Relaxed crystal structures

K2PtBr6 (P21/c), relaxed in PBE:
{"group": "P2_1/c", "cell": {"a": 7.488, "b": 7.53, "c": 12.963, "beta": 125.04}, "sites": [["K", "4e", 0.2646, 0.0518, 0.7525], ["Pt", "2a", 0, 0, 0], ["Br", "4e", 0.177, -0.0029, 0.233], ["Br", "4e", 0.2179, 0.7312, 0.0228], ["Br", "4e", 0.2979, 0.197, 0.0317]]}

K2PtP2 (Cmcm), relaxed in PBE:
{"group": "Cmcm", "cell": {"a": 12.647, "b": 6.74, "c": 6.725}, "sites": [["Pt", "4a", 0, 0, 0], ["P", "8g", 0.0868, 0.1991, 0.25], ["K", "8g", 0.1523, 0.6874, 0.25]]}

K2PdP2 (Cmcm), relaxed in PBE:
{"group": "Cmcm", "cell": {"a": 12.631, "b": 6.852, "c": 6.532}, "sites": [["Pd", "4a", 0, 0, 0], ["P", "8g", 0.0862, 0.2067, 0.25], ["K", "8g", 0.1538, 0.6861, 0.25]]}

K2PtAs2 (Cmcm), relaxed in PBE:
{"group": "Cmcm", "cell": {"a": 13.153, "b": 6.889, "c": 6.911}, "sites": [["Pt", "4a", 0, 0, 0], ["As", "8g", 0.0931, 0.1991, 0.25], ["K", "8g", 0.1461, 0.6943, 0.25]]}

KNbN2 (Fd-3m), relaxed in PBE:
{"group": "Fd-3m", "origin": 2, "cell": {"a": 8.89}, "sites": [["Nb", "8a", 0.125, 0.125, 0.125], ["K", "8b", 0.375, 0.375, 0.375], ["N", "16c", 0, 0, 0]]}

KVN2 (I-42d), relaxed in PBE:
{"group": "I-42d", "cell": {"a": 5.654, "c": 8.206}, "sites": [["V", "4a", 0, 0, 0], ["K", "4b", 0, 0, 0.5], ["N", "8d", 0.0804, 0.25, 0.125]]}

KNbN2 (I-42d), relaxed in PBE:
{"group": "I-42d", "cell": {"a": 5.861, "c": 8.732}, "sites": [["Nb", "4a", 0, 0, 0], ["K", "4b", 0, 0, 0.5], ["N", "8d", 0.1137, 0.25, 0.125]]}
